Relaxed structures from a DFT study of one CH4 molecule in organosilicate glass (SiCOH) with one methyl group to three Si (modelled as Si30C10O55H30)

They can include metastable forms, forms that only their symmetry keeps from distorting, and reference structures, such as a clean host or a free molecule. Many lattices were held, and may come from another functional. Learned potentials proposed many of the starting structures, and made any amorphous part.

A cell of the film (10 C, 30 H, 55 O and 30 Si atoms), relaxed in r2SCAN+rVV10:
125
Lattice="11.9512 -0.0943 0.067 -0.0942 12.1278 0.0674 0.0664 0.0679 11.9111" pbc="T T T"
O 2.618 5.848 0.121
Si 2.779 2.352 0.2
Si 9.56 11.712 0.29
O 3.007 10.619 0.407
O 8.791 3.571 0.616
Si 8.391 5.154 0.632
C 7.878 11.039 0.576
O 3.501 1.044 0.829
O 9.76 6.035 0.829
H 7.918 9.995 0.902
O 1.862 2.996 1.348
O 0.36 6.831 1.268
H 7.336 11.619 1.327
O 11.572 4.262 1.465
Si 2.776 11.785 1.505
O 10.53 11.505 1.594
Si 11.068 5.768 1.738
O 1.175 12.009 1.665
H 6.299 4.909 1.857
C 7.226 5.472 2.013
O 11.544 1.778 2.106
Si 0.476 3.21 2.115
H 6.969 6.534 2.076
Si 11.794 0.196 2.275
H 7.66 5.165 2.97
H 4.576 11.064 3.029
H 4.313 2.522 3.056
H 9.77 8.582 3.053
C 3.497 11.231 3.098
H 5.327 1.085 3.242
O 10.658 5.93 3.294
H 3.029 10.272 3.348
H 8.664 10.954 3.35
H 11.501 8.473 3.405
H 6.022 2.689 3.479
C 5.125 2.079 3.643
O 0.838 3.591 3.635
H 10.674 10.017 3.554
C 10.564 8.948 3.714
H 5.484 5.94 3.83
H 8.121 0.365 3.882
H 3.294 11.922 3.92
O 11.694 12.019 3.928
H 7.05 11.02 4.072
C 8.072 11.414 4.142
H 4.79 7.285 4.736
O 2.719 5.026 4.772
C 5.245 6.294 4.835
Si 10.578 5.656 4.888
Si 1.271 4.343 4.991
O 10.794 2.007 5.161
O 9.636 4.369 5.205
Si 11.42 0.515 5.303
Si 4.756 2.119 5.443
O 0.131 5.436 5.356
H 6.181 6.396 5.392
Si 10.205 8.575 5.475
O 9.952 6.958 5.62
Si 4.091 5.139 5.659
O 3.31 1.465 5.847
Si 8.747 11.065 5.824
O 8.31 2.192 5.936
O 4.755 3.677 5.9
Si 9.742 2.941 5.968
O 8.915 9.443 6.031
O 0.815 0.687 6.124
O 10.238 11.687 6.059
O 1.399 3.275 6.2
O 5.867 1.292 6.285
H 4.46 8.976 6.404
O 11.498 8.968 6.378
Si 1.91 1.785 6.588
Si 7.369 1.244 6.872
O 7.781 11.82 6.908
H 4.296 10.627 7.022
O 3.688 5.678 7.124
C 4.462 9.583 7.314
O 10.248 3.136 7.487
Si 0.072 9.164 7.824
O 1.686 9.213 7.785
H 5.455 9.512 7.766
O 1.264 5.975 8.126
H 5.865 6.677 8.082
O 2.065 1.713 8.197
H 7.628 6.534 8.249
O 7.432 1.836 8.359
Si 2.85 6.002 8.438
Si 3.152 9.034 8.471
O 11.444 10.384 8.627
O 11.491 7.795 8.742
C 6.694 6.714 8.793
Si 10.677 3.666 8.949
O 10.745 5.285 8.944
O 3.292 7.476 8.943
H 5.084 0.5 9.028
Si 0.019 6.409 9.078
H 4.141 1.972 9.242
H 6.744 7.725 9.212
O 0.208 3.243 9.275
Si 1.088 1.909 9.48
O 6.356 3.98 9.509
O 0.064 0.674 9.588
C 4.979 1.401 9.642
Si 6.538 2.362 9.62
O 3.173 4.938 9.613
O 3.218 9.888 9.853
O 9.617 3.17 10.04
Si 11.624 11.154 10.031
Si 6.514 5.479 10.136
O 0.519 6.414 10.616
H 4.738 1.072 10.655
O 1.967 2.007 10.822
O 0.89 10.626 10.817
O 10.279 11.034 10.91
O 7.417 2.07 10.962
Si 3.743 5.07 11.131
O 7.815 5.596 11.104
O 5.2 5.764 11.09
Si 2.28 9.896 11.168
Si 8.92 2.534 11.351
H 7.372 11.148 11.554
O 3.919 3.565 11.719
O 1.955 8.405 11.68
O 9.731 1.25 11.855
Si 1.405 6.912 11.874

A cell of the film with one added CH4 (11 C, 34 H, 55 O and 30 Si atoms), relaxed in r2SCAN+rVV10:
130
Lattice="11.9512 -0.0943 0.067 -0.0942 12.1278 0.0674 0.0664 0.0679 11.9111" pbc="T T T"
O 2.608 5.838 0.121
Si 2.772 2.349 0.194
Si 9.558 11.707 0.274
O 2.989 10.638 0.387
O 8.819 3.557 0.609
H 6.199 7.945 0.641
C 7.879 11.036 0.57
Si 8.403 5.133 0.665
O 3.495 1.048 0.834
O 9.764 6.034 0.833
H 5.086 9.319 0.849
H 7.929 9.995 0.905
O 1.85 2.998 1.333
O 0.363 6.837 1.268
C 5.492 8.424 1.32
H 7.333 11.613 1.322
O 11.571 4.269 1.482
H 4.681 7.726 1.536
Si 2.768 11.788 1.502
O 10.527 11.503 1.58
Si 11.07 5.777 1.744
O 1.169 12.011 1.67
H 6.312 4.935 1.905
O 11.537 1.78 2.104
Si 0.473 3.209 2.118
C 7.291 5.389 2.1
H 6 8.699 2.248
Si 11.783 0.197 2.27
H 7.138 6.452 2.304
H 4.321 2.516 3.047
H 7.714 4.925 2.998
H 4.579 11.065 3.012
H 9.743 8.576 3.054
C 3.498 11.218 3.085
H 5.323 1.072 3.247
O 10.657 5.948 3.298
H 3.044 10.249 3.322
H 11.477 8.491 3.392
H 8.63 10.94 3.352
H 6.031 2.673 3.472
H 10.632 10.024 3.543
C 5.129 2.071 3.639
O 0.849 3.581 3.637
C 10.537 8.954 3.707
H 5.46 5.971 3.806
H 8.097 0.359 3.879
H 3.287 11.896 3.917
O 11.672 12.016 3.921
H 7.025 11.018 4.095
C 8.049 11.41 4.148
H 4.774 7.305 4.731
O 2.706 5.046 4.768
C 5.231 6.314 4.817
Si 10.569 5.663 4.889
Si 1.267 4.346 4.991
O 10.787 2.018 5.145
O 9.623 4.377 5.199
Si 11.409 0.524 5.294
Si 4.752 2.128 5.437
O 0.12 5.432 5.356
H 6.174 6.412 5.365
Si 10.196 8.581 5.472
Si 4.084 5.155 5.646
O 9.945 6.964 5.624
O 3.306 1.471 5.837
Si 8.738 11.073 5.828
O 8.305 2.199 5.931
O 4.745 3.69 5.88
Si 9.737 2.948 5.958
O 8.914 9.453 6.041
O 0.809 0.698 6.105
O 10.226 11.704 6.059
O 1.404 3.284 6.204
O 5.859 1.312 6.294
H 4.458 8.983 6.397
O 11.5 8.97 6.362
Si 1.907 1.789 6.58
Si 7.364 1.257 6.873
O 7.771 11.831 6.911
H 4.294 10.633 7.019
O 3.695 5.692 7.116
C 4.46 9.589 7.309
O 10.251 3.139 7.475
Si 0.07 9.16 7.81
O 1.685 9.21 7.777
H 5.454 9.517 7.76
O 1.271 5.979 8.123
H 5.889 6.686 8.109
O 2.062 1.702 8.188
H 7.65 6.549 8.297
O 7.435 1.854 8.357
Si 2.858 6.009 8.433
Si 3.151 9.037 8.464
O 11.436 10.379 8.611
O 11.487 7.792 8.726
C 6.709 6.724 8.831
Si 10.679 3.663 8.938
O 10.754 5.281 8.937
O 3.296 7.481 8.941
H 5.107 0.493 9.038
Si 0.022 6.41 9.072
H 4.148 1.959 9.227
O 0.205 3.23 9.27
H 6.751 7.733 9.254
Si 1.086 1.895 9.473
O 6.362 3.987 9.527
O 0.067 0.658 9.583
C 4.987 1.399 9.642
Si 6.542 2.368 9.625
O 3.178 4.942 9.605
O 3.211 9.894 9.844
O 9.611 3.173 10.023
Si 11.613 11.139 10.019
Si 6.513 5.482 10.166
O 0.517 6.426 10.612
H 4.738 1.078 10.655
O 1.966 1.993 10.814
O 0.868 10.594 10.809
O 10.266 11.021 10.894
O 7.423 2.067 10.963
Si 3.736 5.066 11.128
O 5.189 5.763 11.103
O 7.793 5.599 11.159
Si 2.271 9.893 11.159
Si 8.93 2.528 11.338
H 7.366 11.129 11.552
O 3.911 3.559 11.709
O 1.974 8.4 11.684
O 9.746 1.242 11.828
Si 1.405 6.913 11.873

A cell of the film with one added CH4 (11 C, 34 H, 55 O and 30 Si atoms), relaxed in r2SCAN+rVV10:
130
Lattice="11.9512 -0.0943 0.067 -0.0942 12.1278 0.0674 0.0664 0.0679 11.9111" pbc="T T T"
O 2.637 5.858 0.083
Si 2.782 2.37 0.177
Si 9.571 11.711 0.306
O 3.007 10.625 0.383
O 8.776 3.58 0.596
Si 8.403 5.168 0.609
C 7.899 11.037 0.642
O 3.502 1.06 0.796
O 9.784 6.027 0.818
H 7.946 9.996 0.978
O 1.887 3.032 1.333
O 0.384 6.795 1.263
H 7.367 11.624 1.395
O 11.558 4.23 1.489
Si 2.849 11.784 1.501
O 10.61 11.477 1.552
Si 11.08 5.748 1.738
H 6.308 4.935 1.822
O 1.263 11.957 1.801
C 7.236 5.495 1.984
O 11.611 1.735 2.094
Si 0.5 3.191 2.116
H 6.982 6.556 2.057
Si 11.842 0.156 2.294
H 4.851 11.281 2.821
H 7.667 5.178 2.941
C 3.77 11.257 2.995
H 4.237 2.713 3.145
H 9.658 8.563 3.071
H 5.296 1.299 3.209
H 3.494 10.222 3.214
O 10.668 5.929 3.293
H 1.949 8.126 3.268
H 11.398 8.459 3.368
H 8.631 10.958 3.353
H 10.576 10.002 3.535
H 5.946 2.897 3.573
O 0.858 3.561 3.639
C 5.068 2.249 3.69
C 10.472 8.933 3.704
H 5.445 5.744 3.783
H 8.075 0.361 3.893
H 3.536 11.861 3.876
O 11.636 11.982 3.942
H 7.014 11.009 4.068
C 8.032 11.41 4.145
C 2.029 8.356 4.334
H 1.632 9.351 4.539
H 3.077 8.315 4.634
H 5.027 7.164 4.738
O 2.704 5.004 4.809
C 5.324 6.113 4.802
Si 10.561 5.638 4.882
H 1.467 7.621 4.912
Si 1.258 4.311 5.006
O 10.767 1.992 5.156
O 9.607 4.354 5.181
Si 11.375 0.493 5.312
H 6.297 6.062 5.301
O 0.106 5.395 5.363
Si 4.7 2.13 5.49
Si 10.149 8.562 5.472
O 9.934 6.938 5.619
Si 4.075 5.122 5.696
O 3.27 1.408 5.831
Si 8.699 11.05 5.828
O 8.279 2.178 5.918
Si 9.712 2.929 5.954
O 8.857 9.427 6.03
O 0.77 0.656 6.133
O 4.638 3.644 6.08
O 10.187 11.677 6.076
O 1.376 3.237 6.21
O 5.834 1.282 6.276
O 11.428 8.978 6.382
H 4.514 8.919 6.463
Si 1.88 1.742 6.588
Si 7.338 1.236 6.861
O 7.732 11.807 6.909
H 4.256 10.601 6.959
O 3.698 5.824 7.098
C 4.446 9.586 7.328
O 10.211 3.136 7.474
O 1.656 9.202 7.73
Si 0.043 9.157 7.813
H 5.418 9.585 7.831
O 1.265 5.972 8.116
H 5.866 6.691 8.068
O 2.054 1.666 8.195
H 7.629 6.529 8.209
O 7.419 1.839 8.342
Si 2.85 6.047 8.43
Si 3.106 9.058 8.459
O 11.443 10.372 8.643
O 11.48 7.782 8.732
C 6.705 6.72 8.767
Si 10.668 3.652 8.932
O 10.743 5.271 8.935
H 5.062 0.53 8.999
O 3.243 7.515 8.984
Si 0.015 6.398 9.068
H 4.138 2.01 9.235
O 0.205 3.228 9.231
H 6.774 7.73 9.182
Si 1.076 1.895 9.471
O 6.384 3.986 9.505
C 4.97 1.423 9.627
Si 6.54 2.366 9.612
O 3.21 4.958 9.57
O 11.998 0.573 9.666
O 3.124 9.943 9.821
O 9.629 3.145 10.038
Si 11.592 11.151 10.044
Si 6.537 5.491 10.118
H 4.724 1.083 10.635
O 0.518 6.407 10.606
O 1.946 2.021 10.816
O 7.422 2.052 10.947
O 0.826 10.632 10.882
O 10.223 11.048 10.886
Si 3.765 5.081 11.096
O 7.841 5.624 11.078
O 5.223 5.771 11.074
Si 2.237 9.912 11.171
Si 8.918 2.524 11.35
H 7.379 11.135 11.628
O 3.925 3.571 11.676
O 1.94 8.411 11.674
O 9.725 1.253 11.896
Si 1.412 6.907 11.857

A cell of the film with one added CH4 (11 C, 34 H, 55 O and 30 Si atoms), relaxed in r2SCAN+rVV10:
130
Lattice="11.9512 -0.0943 0.067 -0.0942 12.1278 0.0674 0.0664 0.0679 11.9111" pbc="T T T"
O 2.584 5.834 0.144
Si 2.74 2.339 0.217
Si 9.507 11.69 0.308
O 2.957 10.613 0.431
O 8.791 3.55 0.623
C 7.822 11.019 0.584
Si 8.382 5.13 0.667
H 4.978 8.244 0.654
O 3.463 1.031 0.843
O 9.744 6.025 0.849
H 7.854 9.973 0.904
O 0.338 6.838 1.29
H 7.275 11.596 1.335
O 1.829 2.979 1.371
O 11.559 4.266 1.497
Si 2.715 11.785 1.52
O 10.464 11.503 1.625
O 1.111 12.014 1.642
C 4.755 8.082 1.71
Si 11.05 5.77 1.763
H 6.301 4.905 1.917
H 4.7 7.011 1.902
H 3.796 8.541 1.947
O 11.493 1.78 2.119
Si 0.445 3.199 2.141
C 7.261 5.404 2.091
H 7.067 6.468 2.249
Si 11.742 0.197 2.281
H 5.538 8.53 2.327
H 7.702 4.994 3.007
H 4.256 2.547 3.105
H 9.749 8.57 3.078
H 4.472 11.063 3.096
C 3.397 11.262 3.14
H 5.27 1.107 3.266
O 10.639 5.934 3.318
H 11.477 8.475 3.439
H 2.899 10.329 3.427
H 8.573 10.893 3.369
H 5.968 2.706 3.524
H 10.637 10.012 3.589
C 5.071 2.094 3.682
O 0.817 3.563 3.663
C 10.534 8.941 3.744
H 8.039 0.313 3.891
H 5.569 5.814 3.92
H 3.2 11.992 3.929
O 11.674 12.017 3.933
H 6.972 10.971 4.122
C 7.995 11.365 4.166
H 4.817 7.207 4.694
O 2.695 4.998 4.809
Si 10.552 5.643 4.908
C 5.258 6.224 4.883
Si 1.244 4.318 5.02
O 10.753 1.991 5.171
O 9.603 4.356 5.209
Si 11.381 0.5 5.309
O 0.102 5.412 5.378
Si 4.71 2.098 5.486
H 6.155 6.356 5.497
Si 10.172 8.558 5.503
O 9.927 6.941 5.648
Si 4.062 5.113 5.703
Si 8.703 11.04 5.84
O 3.269 1.428 5.88
O 8.27 2.184 5.949
Si 9.705 2.93 5.976
O 4.697 3.644 5.984
O 10.197 11.663 6.045
O 0.768 0.666 6.142
O 8.88 9.422 6.061
O 1.365 3.249 6.23
O 5.833 1.264 6.304
H 4.395 8.947 6.416
O 11.465 8.952 6.406
Si 1.867 1.756 6.615
Si 7.337 1.232 6.889
O 7.757 11.81 6.932
H 4.252 10.604 7.025
O 3.656 5.697 7.149
C 4.415 9.561 7.322
O 10.215 3.131 7.492
O 1.644 9.211 7.825
H 5.414 9.485 7.761
Si 0.03 9.154 7.855
H 5.843 6.718 8.145
O 2.015 1.674 8.223
O 1.229 5.972 8.15
H 7.606 6.579 8.31
O 7.397 1.831 8.374
Si 2.815 6.003 8.466
Si 3.115 9.029 8.497
O 11.39 10.375 8.647
O 11.45 7.785 8.774
C 6.671 6.743 8.858
H 5.001 0.562 8.987
Si 10.641 3.654 8.958
O 10.712 5.272 8.964
O 3.251 7.474 8.981
Si 11.934 6.304 9.171
H 4.093 2.039 9.292
O 0.17 3.226 9.286
H 6.717 7.745 9.298
Si 1.04 1.887 9.504
O 6.344 3.994 9.515
C 4.93 1.435 9.644
Si 6.504 2.373 9.629
O 3.14 4.931 9.633
O 11.959 0.566 9.691
O 3.196 9.891 9.874
O 9.576 3.15 10.039
Si 11.577 11.136 10.056
Si 6.489 5.481 10.174
H 4.707 1.066 10.648
O 0.484 6.398 10.642
O 1.921 1.994 10.843
O 0.853 10.606 10.824
O 10.239 11 10.943
O 7.374 2.075 10.977
O 5.165 5.746 11.119
Si 3.708 5.057 11.152
O 7.778 5.587 11.158
Si 2.247 9.889 11.183
Si 8.886 2.517 11.354
H 7.323 11.136 11.559
O 3.879 3.55 11.735
O 1.931 8.393 11.685
O 9.684 1.222 11.85
Si 1.376 6.903 11.892

A cell of the film with one added CH4 (11 C, 34 H, 55 O and 30 Si atoms), relaxed in r2SCAN+rVV10:
130
Lattice="11.9512 -0.0943 0.067 -0.0942 12.1278 0.0674 0.0664 0.0679 11.9111" pbc="T T T"
Si 2.785 2.371 0.121
O 2.618 5.86 0.054
Si 9.573 11.73 0.198
O 3.002 10.664 0.302
O 8.834 3.576 0.536
H 6.216 7.963 0.538
C 7.891 11.066 0.492
Si 8.412 5.15 0.597
O 3.509 1.07 0.759
O 9.771 6.054 0.761
H 5.128 9.354 0.766
H 7.932 10.034 0.855
O 0.37 6.864 1.189
C 5.502 8.434 1.215
H 7.339 11.666 1.222
O 1.865 3.018 1.264
O 11.587 4.293 1.4
H 4.67 7.748 1.385
Si 2.78 11.809 1.422
O 10.539 11.527 1.506
O 1.181 12.034 1.59
Si 11.081 5.799 1.667
H 6.336 4.914 1.855
O 11.548 1.804 2.026
Si 0.485 3.233 2.042
C 7.303 5.397 2.037
Si 11.797 0.222 2.193
H 7.123 6.458 2.228
H 5.991 8.664 2.166
H 7.744 4.955 2.938
H 4.591 11.072 2.924
H 4.356 2.491 2.952
H 9.755 8.61 2.974
C 3.511 11.226 3
H 5.356 1.052 3.188
O 10.672 5.968 3.222
H 3.056 10.255 3.229
H 11.488 8.51 3.315
H 8.642 10.961 3.273
H 6.061 2.657 3.391
H 10.655 10.049 3.471
C 5.158 2.057 3.559
O 0.853 3.608 3.561
C 10.55 8.979 3.63
H 5.461 6.029 3.738
H 8.114 0.382 3.798
H 3.303 11.897 3.839
O 11.692 12.043 3.845
H 7.037 11.044 4.014
C 8.062 11.433 4.068
O 2.715 5.07 4.69
H 4.752 7.344 4.672
Si 10.58 5.686 4.813
C 5.225 6.361 4.751
Si 1.276 4.371 4.915
O 10.796 2.039 5.071
O 9.635 4.398 5.121
Si 11.423 0.547 5.219
O 0.13 5.457 5.283
H 6.166 6.471 5.301
Si 4.769 2.144 5.353
Si 10.206 8.603 5.393
O 9.953 6.987 5.545
Si 4.095 5.175 5.565
Si 8.75 11.095 5.748
O 3.319 1.499 5.759
O 4.77 3.713 5.768
O 8.314 2.223 5.859
Si 9.747 2.971 5.884
O 0.821 0.722 6.034
O 8.924 9.475 5.961
O 10.24 11.722 5.978
O 1.413 3.308 6.128
O 5.87 1.335 6.226
H 4.474 9.014 6.314
O 11.509 8.991 6.285
Si 1.92 1.815 6.505
Si 7.376 1.278 6.8
O 7.785 11.853 6.832
H 4.303 10.66 6.943
O 3.704 5.677 7.048
C 4.471 9.615 7.229
O 10.263 3.164 7.4
Si 0.081 9.183 7.732
O 1.695 9.23 7.699
H 5.464 9.545 7.683
O 1.279 6.003 8.043
H 5.911 6.703 8.033
O 2.076 1.73 8.113
H 7.671 6.572 8.231
O 7.447 1.868 8.288
Si 2.865 6.022 8.356
Si 3.163 9.055 8.381
O 11.447 10.403 8.531
O 11.496 7.815 8.65
C 6.726 6.744 8.76
O 3.314 7.497 8.85
H 5.09 0.537 8.94
Si 10.691 3.687 8.864
O 10.765 5.305 8.866
Si 0.033 6.435 8.995
H 4.152 2.005 9.194
O 0.216 3.252 9.196
H 6.761 7.753 9.184
Si 1.099 1.919 9.398
O 0.082 0.679 9.507
O 6.375 4.006 9.452
O 3.172 4.963 9.539
C 4.995 1.426 9.573
Si 6.554 2.387 9.553
O 3.226 9.907 9.764
O 9.621 3.196 9.947
Si 11.628 11.161 9.941
Si 6.523 5.501 10.092
O 0.534 6.452 10.534
H 4.765 1.079 10.583
O 1.978 2.018 10.741
O 0.883 10.612 10.725
O 10.283 11.042 10.82
O 7.436 2.087 10.891
O 5.193 5.787 11.02
Si 3.742 5.088 11.056
O 7.795 5.616 11.095
Si 2.287 9.913 11.079
Si 8.943 2.549 11.263
H 7.39 11.138 11.467
O 3.924 3.582 11.637
O 1.991 8.422 11.611
O 9.764 1.264 11.748
Si 1.417 6.937 11.798

A cell of the film with one added CH4 (11 C, 34 H, 55 O and 30 Si atoms), relaxed in r2SCAN+rVV10:
130
Lattice="11.9512 -0.0943 0.067 -0.0942 12.1278 0.0674 0.0664 0.0679 11.9111" pbc="T T T"
O 2.626 5.923 0.103
Si 2.771 2.442 0.174
Si 9.508 11.756 0.244
O 8.908 3.704 0.416
O 3.013 10.709 0.355
Si 8.434 5.254 0.545
C 7.836 11.066 0.545
O 3.48 1.132 0.811
O 9.773 6.157 0.83
H 7.894 10.004 0.807
O 1.851 3.111 1.303
O 0.381 6.906 1.262
H 7.307 11.595 1.341
O 11.545 4.346 1.497
O 10.49 11.575 1.544
Si 2.761 11.861 1.463
O 1.154 12.052 1.591
H 6.36 4.808 1.742
Si 11.075 5.867 1.744
C 7.247 5.423 1.935
O 11.547 1.836 2.013
H 7.567 1.907 1.951
Si 0.465 3.271 2.086
H 6.916 6.46 2.056
Si 11.777 0.253 2.202
H 8.938 2.778 2.674
H 8.842 1.018 2.828
C 8.258 1.938 2.796
H 7.698 5.092 2.877
H 4.575 11.226 3.011
H 9.588 8.589 3.141
C 3.484 11.31 3.057
H 5.11 1.348 3.167
H 3.893 2.628 3.237
O 10.679 6.044 3.303
H 3.084 10.313 3.272
H 11.335 8.646 3.396
H 8.166 10.709 3.443
H 5.601 3.009 3.476
O 0.84 3.583 3.618
H 10.38 10.107 3.59
H 7.699 2.042 3.722
C 4.826 2.264 3.684
O 11.791 -0.047 3.786
C 10.377 9.032 3.758
H 5.558 5.576 3.861
H 3.215 11.961 3.893
H 7.142 11.99 4.118
C 7.597 11.018 4.323
H 6.785 10.294 4.466
H 4.983 7.059 4.621
O 2.695 5.001 4.82
C 5.333 6.041 4.822
Si 10.568 5.69 4.88
Si 1.244 4.309 4.997
O 10.737 2.037 5.088
O 9.587 4.41 5.119
Si 11.325 0.529 5.217
O 0.1 5.397 5.361
H 6.263 6.102 5.397
Si 4.631 2.096 5.506
Si 10.16 8.607 5.534
Si 4.059 5.087 5.721
O 9.97 6.978 5.659
O 10.074 11.695 5.831
O 3.234 1.332 5.899
Si 9.716 2.992 5.906
Si 8.598 11.004 5.876
O 8.289 2.24 5.967
O 0.673 0.656 6.12
O 4.574 3.598 6.133
O 5.852 1.278 6.195
O 1.365 3.211 6.178
O 8.897 9.422 6.217
H 4.464 8.964 6.402
O 11.499 9.024 6.358
Si 1.816 1.708 6.587
Si 7.326 1.287 6.869
H 4.272 10.644 6.93
O 7.766 11.872 6.988
O 3.692 5.823 7.108
C 4.454 9.621 7.278
O 10.304 3.244 7.384
H 5.444 9.588 7.739
Si 0.067 9.23 7.806
O 1.679 9.284 7.756
O 1.262 6.032 8.122
H 5.821 6.833 8.068
O 1.977 1.647 8.194
H 7.587 6.732 8.227
O 7.33 1.922 8.334
Si 2.848 6.09 8.434
Si 3.14 9.109 8.449
O 11.436 10.459 8.6
O 11.491 7.86 8.729
C 6.651 6.881 8.777
H 4.919 0.772 8.902
Si 10.682 3.721 8.874
O 10.746 5.34 8.949
O 3.263 7.561 8.96
Si 0.015 6.472 9.073
O 0.2 3.289 9.236
H 6.68 7.886 9.21
H 4.057 2.256 9.294
Si 1.043 1.939 9.486
O 6.377 4.132 9.461
C 4.881 1.612 9.603
Si 6.478 2.508 9.591
O 3.196 5.018 9.594
O 11.948 0.637 9.729
O 3.2 9.985 9.815
O 9.578 3.139 9.872
Si 11.586 11.192 10.029
Si 6.517 5.626 10.106
H 4.664 1.197 10.589
O 0.52 6.49 10.61
O 1.953 2.089 10.801
O 0.857 10.658 10.802
O 7.364 2.199 10.929
O 10.229 11.041 10.886
O 7.837 5.769 11.047
Si 3.758 5.153 11.116
O 5.211 5.856 11.086
Si 2.273 9.969 11.139
Si 8.908 2.593 11.234
H 7.306 11.221 11.541
O 3.926 3.645 11.698
O 1.977 8.477 11.666
O 9.664 1.287 11.769
Si 1.416 6.989 11.862

A cell of the film with one added CH4 (11 C, 34 H, 55 O and 30 Si atoms), relaxed in r2SCAN+rVV10:
130
Lattice="11.9512 -0.0943 0.067 -0.0942 12.1278 0.0674 0.0664 0.0679 11.9111" pbc="T T T"
O 2.748 5.834 0.195
O 3.003 10.715 0.227
Si 2.792 2.332 0.256
Si 9.584 11.803 0.343
Si 8.51 5.311 0.613
C 7.872 11.194 0.599
O 8.836 3.704 0.706
O 9.948 6.096 0.716
O 3.501 1.033 0.934
H 7.875 10.157 0.948
H 6.046 3.901 0.979
O 0.496 6.814 1.322
H 7.331 11.805 1.326
O 1.938 3.032 1.42
H 5.791 2.225 1.458
O 11.639 4.259 1.459
Si 2.756 11.725 1.463
Si 11.165 5.775 1.725
O 10.518 11.541 1.665
O 1.16 11.949 1.677
C 5.922 3.239 1.831
H 6.41 5.911 1.78
C 7.479 5.989 1.984
O 11.611 1.783 2.122
Si 0.526 3.22 2.148
H 7.727 7.05 2.101
Si 11.815 0.202 2.326
H 5.038 3.543 2.398
H 6.804 3.29 2.47
H 7.69 5.493 2.936
H 4.495 10.732 2.914
H 9.874 8.672 3.008
H 2.915 9.946 3.022
C 3.42 10.919 2.971
H 4.674 1.267 3.183
O 10.661 5.905 3.263
H 8.883 10.966 3.352
H 11.56 8.411 3.476
H 10.856 10.014 3.614
O 0.815 3.597 3.681
C 10.645 8.955 3.732
H 8.279 0.379 3.793
H 6.322 1.524 3.757
H 5.364 6.205 3.83
O 11.821 -0.059 3.923
H 7.207 11.032 3.898
H 3.194 11.461 3.892
C 5.339 1.141 4.036
C 8.21 11.432 4.073
H 5.443 0.076 4.252
O 2.652 5.12 4.766
Si 10.535 5.652 4.864
C 5.217 6.336 4.905
Si 1.241 4.376 5.023
H 4.807 7.337 5.07
O 10.758 2.027 5.226
O 9.597 4.37 5.217
Si 11.412 0.548 5.368
O 4.746 3.582 5.412
O 0.075 5.445 5.379
H 6.198 6.285 5.388
Si 10.167 8.569 5.463
Si 4.785 1.968 5.561
Si 4.083 5.056 5.557
O 9.871 6.957 5.557
Si 8.745 11.091 5.8
O 3.305 1.443 5.998
Si 9.724 2.976 6.04
O 8.885 9.464 5.992
O 8.286 2.236 6.079
O 10.231 11.702 6.107
O 0.784 0.74 6.221
O 1.42 3.31 6.229
H 4.25 9.437 6.153
O 11.43 8.901 6.423
O 5.831 1.521 6.723
Si 1.897 1.826 6.677
O 7.71 11.831 6.835
Si 7.394 1.263 7.037
O 3.738 5.286 7.126
H 4.229 10.905 7.138
C 4.374 9.819 7.171
O 10.263 3.203 7.547
H 5.403 9.623 7.488
O 1.645 9.275 7.74
Si 0.038 9.155 7.847
H 5.896 6.507 8.024
O 1.328 5.954 8.115
H 7.659 6.492 8.225
O 2.072 1.78 8.284
Si 2.933 5.945 8.341
Si 3.153 9.063 8.311
O 3.429 7.472 8.548
O 7.624 1.677 8.573
O 11.336 10.352 8.638
C 6.705 6.628 8.748
O 11.58 7.785 8.82
Si 10.689 3.694 9.027
O 10.828 5.304 9.027
Si 0.127 6.398 9.124
H 6.677 7.654 9.128
H 5.228 0.385 9.237
H 4.257 1.853 9.333
O 0.183 3.204 9.389
O 6.473 3.909 9.531
O 0.111 0.606 9.594
Si 1.083 1.881 9.565
O 3.236 5.043 9.641
Si 6.653 2.296 9.745
C 5.096 1.323 9.787
O 3.24 9.764 9.775
Si 11.601 11.105 10.04
O 9.602 3.252 10.116
Si 6.596 5.426 10.129
O 0.681 6.398 10.645
O 0.862 10.46 10.737
H 4.842 1.06 10.816
O 1.929 1.931 10.931
O 10.292 11.084 10.98
O 7.478 2.108 11.137
Si 3.815 5.05 11.148
O 7.907 5.635 11.07
O 5.302 5.679 11.12
Si 2.307 9.845 11.088
Si 8.975 2.628 11.47
O 3.907 3.511 11.65
H 7.389 11.299 11.564
O 2.094 8.384 11.732
O 9.83 1.349 11.935
Si 1.536 6.893 11.925
